Relaxed crystal structures

Sr6Y3Cu8FeO22 (P2/m), relaxed in r2SCAN+U:
{"group": "P2/m", "cell": {"a": 11.569, "b": 3.726, "c": 12.027, "beta": 108.69}, "sites": [["Sr", "2m", 0.1068, 0, 0.3258], ["Sr", "2m", 0.2224, 0, 0.6734], ["Sr", "2m", 0.4386, 0, 0.3165], ["Y", "1a", 0, 0, 0], ["Y", "2m", 0.3322, 0, 0.9972], ["Cu", "2n", 0.1152, 0.5, 0.8471], ["Cu", "2n", 0.2171, 0.5, 0.1515], ["Cu", "2n", 0.3375, 0.5, 0.5001], ["Cu", "2n", 0.4497, 0.5, 0.8481], ["Fe", "1f", 0, 0.5, 0.5], ["O", "1c", 0, 0, 0.5], ["O", "1h", 0.5, 0.5, 0.5], ["O", "2m", 0.1264, 0, 0.88], ["O", "2m", 0.2105, 0, 0.1237], ["O", "2m", 0.4619, 0, 0.8771], ["O", "2n", 0.0456, 0.5, 0.1288], ["O", "2n", 0.0543, 0.5, 0.6638], ["O", "2n", 0.1787, 0.5, 0.5003], ["O", "2n", 0.2818, 0.5, 0.3388], ["O", "2n", 0.2923, 0.5, 0.8696], ["O", "2n", 0.3754, 0.5, 0.1272], ["O", "2n", 0.3897, 0.5, 0.6614]]}
